Relaxed point defects in BiTaO4 (Pnna)

Each is one defect in a periodic cell, named by the atoms that it adds and removes. Nearby atoms may have rearranged, and its site needn't be the most stable one. Unless it was free, the lattice is the bulk crystal's, which may come from another functional.

One interstitial Ga atom (Bi16GaO64Ta16, charge +3), loosely relaxed in r2SCAN:
97
Lattice="11.3192 0 0 5.6596 0 -9.9692 0 11.8009 0" pbc="T T T"
O 7.586 3.611 -9.961
O 10.456 3.57 -9.958
O 13.192 3.606 -9.897
O 6.45 8.187 -9.944
O 16.468 10.614 -9.566
O 8.885 1.138 -9.535
O 14.623 1.146 -9.533
O 10.875 10.659 -9.47
Bi 6.99 11.736 -8.856
Bi 12.824 11.645 -8.799
Ta 8.92 2.928 -8.73
Ga 11.785 2.94 -8.737
Ta 14.936 2.929 -8.733
Bi 12.841 6.032 -8.656
Ta 10.558 8.831 -8.73
Ta 16.177 8.829 -8.73
Bi 7.01 5.928 -8.599
O 10.891 7.011 -7.982
O 8.9 4.728 -7.932
O 14.633 4.72 -7.931
O 5.166 7.052 -7.888
O 13.194 2.273 -7.564
O 7.596 2.261 -7.49
O 10.461 2.299 -7.518
O 12.147 9.449 -7.504
O 6.468 9.485 -7.53
O 4.792 2.29 -7.42
O 9.325 9.455 -7.425
O 14.94 9.491 -7.444
O 11.795 4.536 -7.343
O 8.033 7.031 -7.056
O 6.117 4.718 -7.039
O 13.662 7.009 -6.974
Bi 9.903 5.904 -6.459
Bi 4.231 5.873 -6.344
Ta 7.704 8.822 -6.254
Ta 6.335 2.954 -6.162
Ta 13.391 8.831 -6.201
Bi 9.894 11.725 -6.13
Bi 4.227 11.794 -6.089
Ta 12.046 2.934 -6.023
O 8.03 10.618 -5.455
O 6.106 1.14 -5.405
O 11.803 1.158 -5.379
O 13.672 10.623 -5.395
O 4.832 3.588 -4.979
O 10.518 3.651 -5.048
O 13.377 3.65 -4.954
O 3.638 8.167 -5.003
O 6.472 8.163 -4.966
O 9.282 8.158 -5
O 7.66 3.567 -4.946
O 12.129 8.181 -4.931
O 8.966 1.158 -4.619
O 5.192 10.615 -4.575
O 10.847 10.627 -4.554
O 3.278 1.165 -4.548
Bi 7.068 11.715 -3.903
Ta 9.221 2.928 -3.791
Ta 10.541 8.819 -3.756
Bi 12.725 11.701 -3.82
Ta 3.558 2.93 -3.703
Bi 7.082 5.966 -3.668
Ta 4.881 8.841 -3.733
Bi 12.745 5.95 -3.583
O 8.95 4.7 -2.953
O 3.319 4.703 -2.875
O 5.208 7.043 -2.926
O 10.872 7.052 -2.907
O 6.493 9.494 -2.574
O 4.879 2.205 -2.471
O 7.738 2.211 -2.519
O 2.02 2.293 -2.529
O 10.514 2.278 -2.537
O 12.156 9.513 -2.538
O 3.652 9.506 -2.449
O 9.33 9.491 -2.443
O 6.15 4.7 -2.125
O 11.774 4.717 -2.095
O 8.024 7.042 -2.089
O 2.381 7.044 -2.026
Ta 6.389 2.923 -1.476
Bi 4.249 5.931 -1.361
Bi 9.899 5.863 -1.406
Ta 11.999 2.903 -1.327
Ta 7.732 8.835 -1.294
Ta 2.047 8.841 -1.24
Bi 9.877 11.782 -1.15
Bi 4.226 11.749 -1.037
O 0.452 1.14 -0.461
O 7.993 10.655 -0.505
O 2.369 10.628 -0.417
O 6.131 1.34 -0.145
O 10.443 3.568 -0.088
O 3.643 8.198 -0.032
O 6.469 8.221 -0.003
O 9.252 8.162 -0.007

One interstitial Ga atom (Bi16GaO64Ta16, charge +1), loosely relaxed in r2SCAN:
97
Lattice="11.3192 0 0 5.6596 0 -9.9692 0 11.8009 0" pbc="T T T"
O 7.721 3.591 -9.954
O 16.215 3.653 -9.965
O 6.543 8.195 -9.898
O 12.23 8.17 -9.892
O 10.585 3.636 -9.808
O 10.87 10.618 -9.556
O 16.553 10.667 -9.554
O 9.002 1.13 -9.545
O 14.654 1.159 -9.536
Bi 13.392 6.191 -9.187
Bi 12.76 0.008 -8.865
Bi 7.074 11.723 -8.857
Ta 9.142 2.827 -8.652
Ta 14.931 2.957 -8.699
Ta 10.553 8.827 -8.711
Ta 16.241 8.879 -8.75
Ga 11.04 5.189 -8.64
Bi 7.054 5.931 -8.587
O 9.152 4.828 -7.989
O 5.151 7.044 -7.975
O 14.63 4.69 -7.849
O 10.624 7.075 -7.798
O 13.294 2.306 -7.564
O 7.661 2.363 -7.488
O 6.458 9.548 -7.498
O 9.234 9.515 -7.535
O 12.095 9.492 -7.521
O 14.98 9.535 -7.481
O 4.858 2.3 -7.427
O 10.444 2.27 -7.372
O 13.705 7.096 -7.181
O 6.156 4.766 -7.015
O 7.916 7.04 -6.978
O 11.635 4.728 -6.898
Bi 4.218 5.924 -6.374
Ta 13.398 8.833 -6.305
Ta 12.082 2.971 -6.227
Ta 7.717 8.906 -6.229
Bi 9.936 0.047 -6.093
Ta 6.37 2.993 -6.145
Bi 9.741 6.05 -6.134
Bi 4.258 11.799 -6.136
O 13.698 10.648 -5.487
O 11.815 1.141 -5.425
O 6.162 1.162 -5.418
O 8.034 10.649 -5.402
O 3.646 8.179 -5.063
O 9.353 8.198 -5.128
O 4.857 3.595 -4.984
O 13.359 3.604 -4.975
O 12.17 8.209 -4.991
O 10.56 3.51 -4.874
O 7.705 3.597 -4.932
O 6.492 8.25 -4.922
O 3.334 1.151 -4.559
O 10.882 10.636 -4.579
O 5.183 10.652 -4.574
O 8.983 1.135 -4.505
Bi 7.086 0.021 -3.861
Bi 12.782 11.778 -3.909
Ta 4.874 8.87 -3.791
Ta 10.599 8.861 -3.786
Ta 3.563 2.93 -3.698
Ta 9.251 2.935 -3.687
Bi 12.764 5.863 -3.72
Bi 7.058 5.904 -3.545
O 10.824 6.994 -3.126
O 3.302 4.76 -2.989
O 8.935 4.72 -2.858
O 5.174 7.079 -2.941
O 1.988 2.293 -2.551
O 9.244 9.454 -2.574
O 7.615 2.25 -2.527
O 12.074 9.439 -2.499
O 3.594 9.518 -2.523
O 6.391 9.529 -2.485
O 4.797 2.354 -2.381
O 10.443 2.265 -2.338
O 11.835 4.702 -2.147
O 2.305 7.056 -2.12
O 6.103 4.757 -2.012
O 8.011 7.064 -2.022
Bi 10.026 5.909 -1.451
Bi 4.183 5.958 -1.436
Ta 2.087 8.834 -1.271
Ta 7.735 8.931 -1.315
Ta 0.761 2.955 -1.229
Ta 6.438 2.953 -1.224
Bi 9.952 0.073 -1.138
Bi 4.28 11.75 -1.129
O 2.373 10.635 -0.461
O 8.018 10.697 -0.502
O 0.51 1.16 -0.414
O 6.122 1.178 -0.401
O 3.713 8.176 -0.125
O 9.352 8.325 -0.093
O 7.756 3.619 -0.034

One interstitial Ga atom (Bi16GaO64Ta16, charge -1), loosely relaxed in r2SCAN:
97
Lattice="11.3192 0 0 5.6596 0 -9.9692 0 11.8009 0" pbc="T T T"
O 6.403 8.133 -9.957
O 9.178 8.106 -9.867
O 14.938 8.144 -9.916
O 12.075 8.21 -9.901
O 9.083 1.136 -9.601
O 14.656 1.222 -9.587
O 10.558 10.585 -9.513
O 16.483 10.647 -9.499
Ga 10.87 0.608 -9.055
Bi 7.152 0.008 -8.965
Ta 14.925 2.981 -8.763
Ta 9.164 3.063 -8.842
Ta 10.524 8.875 -8.762
Ta 16.214 8.852 -8.682
Bi 7.056 5.992 -8.59
Bi 12.728 5.952 -8.553
Bi 13.288 11.677 -8.216
O 8.98 4.776 -7.952
O 14.639 4.756 -7.908
O 5.211 7.051 -7.883
O 10.887 7.083 -7.832
O 10.552 2.222 -7.733
O 7.692 2.345 -7.553
O 13.367 2.312 -7.574
O 6.532 9.476 -7.562
O 4.863 2.276 -7.474
O 12.209 9.555 -7.49
O 15.015 9.402 -7.34
O 9.366 9.46 -7.301
O 6.139 4.745 -7.081
O 11.718 4.696 -7.141
O 8.003 7.048 -7.001
O 13.663 7.033 -6.946
Bi 9.91 5.908 -6.367
Ta 6.407 2.945 -6.278
Ta 12.082 2.916 -6.287
Bi 4.259 5.86 -6.336
Ta 7.772 8.901 -6.231
Ta 13.363 8.84 -6.131
Bi 9.904 11.776 -6.083
Bi 4.289 11.748 -6.029
O 11.774 1.129 -5.643
O 7.905 10.654 -5.379
O 6.166 1.215 -5.338
O 13.695 10.602 -5.302
O 10.46 3.516 -5.128
O 4.815 3.662 -5.121
O 13.297 3.683 -5.052
O 7.668 3.648 -4.997
O 6.395 8.274 -5
O 9.185 8.131 -4.886
O 3.602 8.187 -4.916
O 12.057 8.157 -4.941
O 3.218 1.252 -4.726
O 10.718 10.541 -4.606
O 8.976 1.148 -4.526
O 5.059 10.761 -4.212
Bi 7.09 0.067 -3.769
Ta 3.58 2.989 -3.833
Ta 9.202 2.976 -3.803
Ta 4.964 8.785 -3.74
Ta 10.506 8.861 -3.711
Bi 12.827 0.047 -3.646
Bi 7.143 5.948 -3.599
Bi 12.7 5.921 -3.638
O 3.292 4.767 -2.999
O 8.991 4.778 -2.962
O 5.218 7.049 -2.916
O 10.84 7.063 -2.88
O 1.949 2.356 -2.664
O 4.829 2.335 -2.605
O 7.642 2.322 -2.615
O 10.445 2.355 -2.475
O 6.537 9.444 -2.498
O 12.148 9.499 -2.545
O 3.708 9.366 -2.336
O 9.323 9.511 -2.35
O 6.119 4.777 -2.14
O 11.789 4.751 -2.089
O 2.343 7.034 -2.079
O 8.018 7.052 -1.969
Bi 3.979 11.566 -1.907
Ta 12.009 2.941 -1.356
Bi 4.262 5.831 -1.405
Ta 6.442 2.97 -1.271
Bi 9.884 5.925 -1.344
Ta 2.024 8.777 -1.229
Ta 7.734 8.896 -1.151
Bi 9.852 11.755 -1.096
O 0.526 1.107 -0.564
O 6.16 1.302 -0.5
O 2.314 10.588 -0.505
O 8.031 10.612 -0.248
O 2.029 3.549 -0.078
O 4.812 3.687 -0.149
O 7.741 3.689 -0.052
O 10.568 3.608 -0.031

One interstitial Ga atom (Bi16GaO64Ta16, charge -3), loosely relaxed in r2SCAN:
97
Lattice="11.3192 0 0 5.6596 0 -9.9692 0 11.8009 0" pbc="T T T"
O 13.369 3.617 -9.959
O 14.932 8.217 -9.955
O 8.953 1.252 -9.866
O 12.091 8.202 -9.924
O 6.521 8.265 -9.875
O 9.289 8.364 -9.887
Ga 7.275 0.186 -9.809
O 16.496 10.586 -9.745
O 14.685 1.146 -9.476
O 10.828 10.711 -9.395
Bi 12.744 0.005 -8.759
Ta 9.213 2.976 -8.772
Ta 16.256 8.927 -8.768
Ta 14.892 2.99 -8.738
Bi 7.117 5.922 -8.619
Bi 12.685 5.93 -8.57
Ta 10.593 8.836 -8.627
O 8.933 4.715 -8.098
O 14.616 4.784 -7.929
O 5.165 7.12 -7.943
O 10.885 7.093 -7.78
O 13.311 2.296 -7.563
O 10.452 2.16 -7.53
O 12.227 9.558 -7.528
O 15.009 9.624 -7.468
O 4.781 2.398 -7.371
O 7.595 2.383 -7.45
O 6.551 9.489 -7.408
O 9.418 9.488 -7.255
Bi 7.018 11.788 -7.346
O 11.732 4.649 -7.168
O 7.975 7.1 -7.121
O 6.131 4.835 -7.044
O 13.623 7.061 -6.992
Bi 4.228 5.997 -6.369
Ta 12.062 2.905 -6.255
Ta 6.325 3.084 -6.176
Ta 7.829 8.72 -6.156
Ta 13.454 8.927 -6.211
Bi 9.839 11.743 -6.239
Bi 4.22 0.104 -6.142
Bi 10.114 5.823 -5.997
O 11.857 1.189 -5.393
O 13.664 10.647 -5.339
O 6.038 1.392 -5.164
O 10.41 3.518 -5.161
O 3.755 8.243 -5.154
O 8.117 10.429 -5.117
O 13.31 3.654 -5.026
O 4.776 3.777 -5.011
O 9.37 8.008 -4.953
O 7.602 3.727 -4.918
O 6.531 8.082 -4.909
O 12.18 8.295 -4.938
O 8.889 1.161 -4.635
O 5.23 10.664 -4.6
O 10.833 10.683 -4.463
O 3.313 1.168 -4.446
Bi 12.506 6.001 -4.057
Bi 7.07 0.01 -3.823
Bi 12.744 0.07 -3.807
Ta 9.162 2.939 -3.815
Ta 4.959 8.851 -3.788
Ta 3.591 2.999 -3.693
Ta 10.558 8.948 -3.703
Bi 7.079 5.912 -3.644
O 9.031 4.821 -3.062
O 5.156 7.028 -2.984
O 10.924 7.161 -2.852
O 3.376 4.631 -2.757
O 1.949 2.351 -2.664
O 10.424 2.386 -2.556
O 3.656 9.343 -2.555
O 4.884 2.278 -2.465
O 7.667 2.336 -2.546
O 6.465 9.492 -2.505
O 12.106 9.497 -2.506
O 9.274 9.503 -2.42
O 11.76 4.766 -2.245
O 6.187 4.761 -2.049
O 8.012 7.062 -2.042
O 2.378 7.041 -1.887
Bi 9.95 5.908 -1.456
Ta 12.027 3.046 -1.392
Bi 4.216 5.947 -1.383
Ta 2.086 8.802 -1.283
Bi 9.815 0.017 -1.157
Ta 6.405 2.986 -1.243
Ta 7.724 8.837 -1.206
Bi 4.45 11.768 -1.17
O 11.743 1.123 -0.858
O 2.489 10.727 -0.831
O 6.23 1.184 -0.391
O 7.941 10.634 -0.393
O 10.511 3.571 -0.06
O 1.946 3.52 -0.049
O 4.871 3.598 -0.046

One interstitial Ga atom (Bi16GaO64Ta16, charge -2, atomic moments summing to 0.7 μB), loosely relaxed in r2SCAN:
97
Lattice="11.3192 0 0 5.6596 0 -9.9692 0 11.8009 0" pbc="T T T"
O 7.622 3.572 -9.964
O 13.371 3.63 -9.963
O 14.94 8.213 -9.958
O 6.534 8.25 -9.898
O 12.101 8.211 -9.932
O 9.288 8.317 -9.944
Ga 7.261 0.164 -9.782
O 8.946 1.25 -9.841
O 16.516 10.58 -9.749
O 14.674 1.138 -9.469
O 10.817 10.704 -9.436
Bi 12.74 0.015 -8.768
Ta 9.222 2.95 -8.76
Ta 16.254 8.926 -8.773
Ta 14.894 2.978 -8.718
Ta 10.581 8.849 -8.674
Bi 7.107 5.939 -8.601
Bi 12.717 5.926 -8.601
O 8.97 4.706 -7.974
O 5.2 7.108 -7.953
O 14.617 4.781 -7.931
O 10.862 7.067 -7.865
O 13.294 2.299 -7.57
O 10.451 2.161 -7.519
O 12.198 9.539 -7.53
O 15.018 9.617 -7.468
O 4.778 2.395 -7.354
O 7.594 2.366 -7.446
O 6.567 9.456 -7.415
O 9.4 9.462 -7.295
Bi 7.027 11.777 -7.317
O 11.768 4.682 -7.145
O 6.123 4.825 -7.054
O 13.651 7.085 -7.05
O 8.04 7.031 -7.05
Bi 4.228 5.996 -6.379
Bi 4.217 0.092 -6.154
Ta 12.067 2.922 -6.239
Ta 6.34 3.084 -6.164
Bi 10.005 5.816 -6.231
Ta 13.43 8.91 -6.218
Bi 9.858 11.747 -6.221
Ta 7.829 8.73 -6.135
O 11.842 1.193 -5.391
O 13.654 10.639 -5.349
O 6.046 1.398 -5.154
O 10.423 3.554 -5.159
O 3.732 8.23 -5.14
O 8.125 10.412 -5.109
O 13.333 3.622 -5.024
O 4.802 3.785 -4.992
O 9.36 8.008 -4.96
O 7.64 3.753 -4.945
O 6.516 8.073 -4.921
O 12.174 8.248 -4.944
O 8.905 1.163 -4.617
O 5.231 10.666 -4.607
O 10.842 10.66 -4.481
O 3.306 1.174 -4.446
Bi 7.08 0.018 -3.822
Bi 12.732 0.053 -3.822
Ta 9.188 2.957 -3.807
Bi 12.609 5.986 -3.842
Ta 4.95 8.86 -3.798
Ta 3.593 2.984 -3.713
Ta 10.55 8.918 -3.72
Bi 7.077 5.915 -3.626
O 9.005 4.8 -3.006
O 5.157 7.042 -2.976
O 3.286 4.707 -2.865
O 10.895 7.133 -2.859
O 1.976 2.377 -2.611
O 7.657 2.352 -2.553
O 10.462 2.416 -2.559
O 3.661 9.368 -2.556
O 6.469 9.496 -2.519
O 12.104 9.486 -2.522
O 4.857 2.322 -2.44
O 9.283 9.499 -2.425
O 11.784 4.793 -2.143
O 6.141 4.775 -2.038
O 2.331 7.062 -2.031
O 8.008 7.062 -2.032
Bi 4.197 5.931 -1.421
Bi 9.919 5.915 -1.421
Ta 12.045 3.038 -1.339
Ta 2.081 8.828 -1.299
Ta 6.416 2.994 -1.236
Ta 7.723 8.85 -1.221
Bi 4.434 11.791 -1.189
Bi 9.817 0.011 -1.15
O 11.739 1.136 -0.812
O 2.472 10.734 -0.84
O 6.216 1.194 -0.398
O 7.949 10.643 -0.4
O 4.865 3.611 -0.016
O 10.508 3.563 -0.042

One interstitial Ga atom (Bi16GaO64Ta16, atomic moments summing to 0.8 μB), loosely relaxed in r2SCAN:
97
Lattice="11.3192 0 0 5.6596 0 -9.9692 0 11.8009 0" pbc="T T T"
O 13.405 3.62 -9.96
O 7.725 3.58 -9.945
O 6.546 8.205 -9.896
O 12.222 8.165 -9.926
O 10.576 3.664 -9.774
O 14.656 1.151 -9.551
O 10.885 10.616 -9.582
O 16.551 10.658 -9.575
O 9 1.135 -9.525
Bi 13.347 6.122 -9.2
Bi 7.075 11.724 -8.871
Bi 12.752 11.774 -8.883
Ta 16.233 8.87 -8.77
Ta 14.928 2.937 -8.696
Ta 10.538 8.812 -8.695
Ta 9.16 2.842 -8.628
Ga 10.956 5.261 -8.543
Bi 7.107 5.924 -8.548
O 5.164 7.054 -7.968
O 14.655 4.688 -7.867
O 9.129 4.808 -7.911
O 10.575 7.097 -7.84
O 9.213 9.574 -7.561
O 13.345 2.26 -7.524
O 7.669 2.365 -7.468
O 12.086 9.493 -7.535
O 14.962 9.545 -7.52
O 6.428 9.575 -7.496
O 10.456 2.236 -7.357
O 4.878 2.296 -7.436
O 13.7 7.092 -7.206
O 11.726 4.66 -6.95
O 6.179 4.787 -6.972
O 7.95 7.108 -7.013
Bi 4.212 5.938 -6.383
Ta 13.401 8.828 -6.324
Ta 7.705 8.929 -6.252
Ta 12.098 2.965 -6.231
Bi 9.941 0.058 -6.093
Ta 6.364 2.985 -6.141
Bi 4.255 11.796 -6.143
Bi 9.68 6.095 -5.87
O 13.698 10.65 -5.506
O 11.81 1.133 -5.401
O 6.157 1.15 -5.422
O 8.031 10.662 -5.4
O 3.664 8.185 -5.107
O 9.363 8.255 -5.139
O 4.837 3.573 -4.993
O 12.199 8.242 -4.98
O 10.541 3.529 -4.881
O 7.664 3.55 -4.878
O 13.349 3.599 -4.944
O 6.499 8.238 -4.939
O 3.343 1.141 -4.551
O 5.187 10.649 -4.591
O 10.886 10.646 -4.576
O 8.977 1.131 -4.499
Bi 7.073 0.013 -3.86
Bi 12.8 11.775 -3.908
Ta 4.875 8.861 -3.799
Ta 10.614 8.889 -3.774
Ta 3.558 2.93 -3.688
Ta 9.255 2.922 -3.677
Bi 7.11 5.869 -3.667
Bi 12.752 5.859 -3.734
O 10.792 6.975 -3.181
O 3.313 4.756 -2.982
O 5.157 7.099 -2.953
O 8.922 4.69 -2.825
O 3.576 9.521 -2.559
O 9.259 9.477 -2.573
O 7.632 2.235 -2.481
O 1.996 2.277 -2.54
O 12.066 9.432 -2.488
O 6.398 9.537 -2.513
O 10.461 2.25 -2.353
O 4.801 2.363 -2.368
O 11.834 4.699 -2.152
O 2.292 7.052 -2.119
O 8.026 7.078 -2.105
O 6.124 4.759 -1.98
Bi 10 5.935 -1.46
Bi 4.222 5.955 -1.449
Ta 2.104 8.823 -1.269
Ta 7.722 8.9 -1.334
Bi 9.949 0.062 -1.153
Ta 0.761 2.962 -1.22
Ta 6.436 2.975 -1.213
Bi 4.281 11.775 -1.118
O 2.371 10.642 -0.475
O 8.021 10.683 -0.525
O 0.51 1.156 -0.424
O 6.104 1.194 -0.375
O 3.71 8.196 -0.149
O 9.355 8.306 -0.12
O 10.552 3.629 -0.005

One interstitial Ga atom (Bi16GaO64Ta16, charge +2, atomic moments summing to 0.8 μB), loosely relaxed in r2SCAN:
97
Lattice="11.3192 0 0 5.6596 0 -9.9692 0 11.8009 0" pbc="T T T"
O 7.721 3.576 -9.955
O 6.495 8.191 -9.928
O 12.197 8.167 -9.904
O 14.918 8.186 -9.936
O 10.575 3.691 -9.809
O 14.646 1.171 -9.552
O 10.869 10.612 -9.573
O 16.527 10.634 -9.577
O 8.999 1.113 -9.542
Bi 13.4 6.303 -9.101
Bi 12.769 0.029 -8.874
Bi 7.051 11.702 -8.87
Ta 14.923 2.977 -8.709
Ta 10.55 8.844 -8.747
Ta 16.23 8.876 -8.721
Ta 9.107 2.796 -8.635
Ga 10.933 5.134 -8.627
Bi 7.067 5.931 -8.564
O 9.113 4.791 -7.933
O 14.705 4.764 -7.919
O 10.662 6.992 -7.918
O 5.193 7.073 -7.907
O 13.321 2.324 -7.562
O 7.652 2.337 -7.485
O 6.466 9.538 -7.509
O 9.252 9.473 -7.525
O 12.082 9.451 -7.512
O 14.976 9.55 -7.461
O 4.847 2.328 -7.43
O 10.461 2.278 -7.395
O 13.724 7.111 -7.138
O 11.724 4.731 -6.991
O 6.164 4.772 -7.003
O 7.956 7.032 -6.961
Bi 4.243 5.925 -6.338
Ta 13.392 8.87 -6.269
Ta 12.094 2.972 -6.237
Ta 7.716 8.903 -6.22
Bi 4.251 0.016 -6.127
Bi 9.947 0.033 -6.102
Ta 6.357 2.999 -6.138
Bi 9.783 6.096 -6.132
O 13.681 10.658 -5.46
O 11.817 1.148 -5.436
O 6.153 1.161 -5.423
O 8.041 10.647 -5.408
O 3.642 8.182 -5.059
O 9.358 8.197 -5.109
O 4.862 3.598 -4.972
O 13.365 3.608 -4.982
O 12.159 8.19 -4.982
O 7.705 3.592 -4.94
O 10.564 3.563 -4.922
O 6.491 8.248 -4.928
O 10.86 10.643 -4.556
O 5.189 10.657 -4.578
O 8.98 1.147 -4.542
O 3.333 1.152 -4.542
Bi 7.089 0.028 -3.875
Bi 12.765 0.008 -3.886
Ta 4.865 8.881 -3.79
Ta 10.615 8.862 -3.766
Ta 3.562 2.932 -3.687
Ta 9.271 2.939 -3.726
Bi 12.754 5.862 -3.715
Bi 7.067 5.912 -3.555
O 10.828 6.994 -3.087
O 3.291 4.764 -2.985
O 5.178 7.081 -2.959
O 8.949 4.72 -2.896
O 1.989 2.288 -2.558
O 7.639 2.27 -2.527
O 9.277 9.412 -2.507
O 3.6 9.52 -2.517
O 6.404 9.523 -2.49
O 12.093 9.46 -2.52
O 10.466 2.257 -2.39
O 4.793 2.362 -2.364
O 11.832 4.702 -2.137
O 2.312 7.06 -2.13
O 6.098 4.755 -2.036
O 8.003 7.039 -1.989
Bi 10.023 5.867 -1.464
Bi 4.18 5.971 -1.459
Ta 2.073 8.829 -1.267
Ta 7.73 8.921 -1.319
Bi 9.941 0.078 -1.152
Ta 0.759 2.945 -1.23
Ta 6.454 2.966 -1.239
Bi 4.272 11.76 -1.146
O 2.369 10.629 -0.464
O 8.031 10.667 -0.476
O 0.5 1.141 -0.435
O 6.12 1.189 -0.406
O 3.685 8.179 -0.126
O 10.549 3.623 -0.033
O 7.739 3.65 -0.022
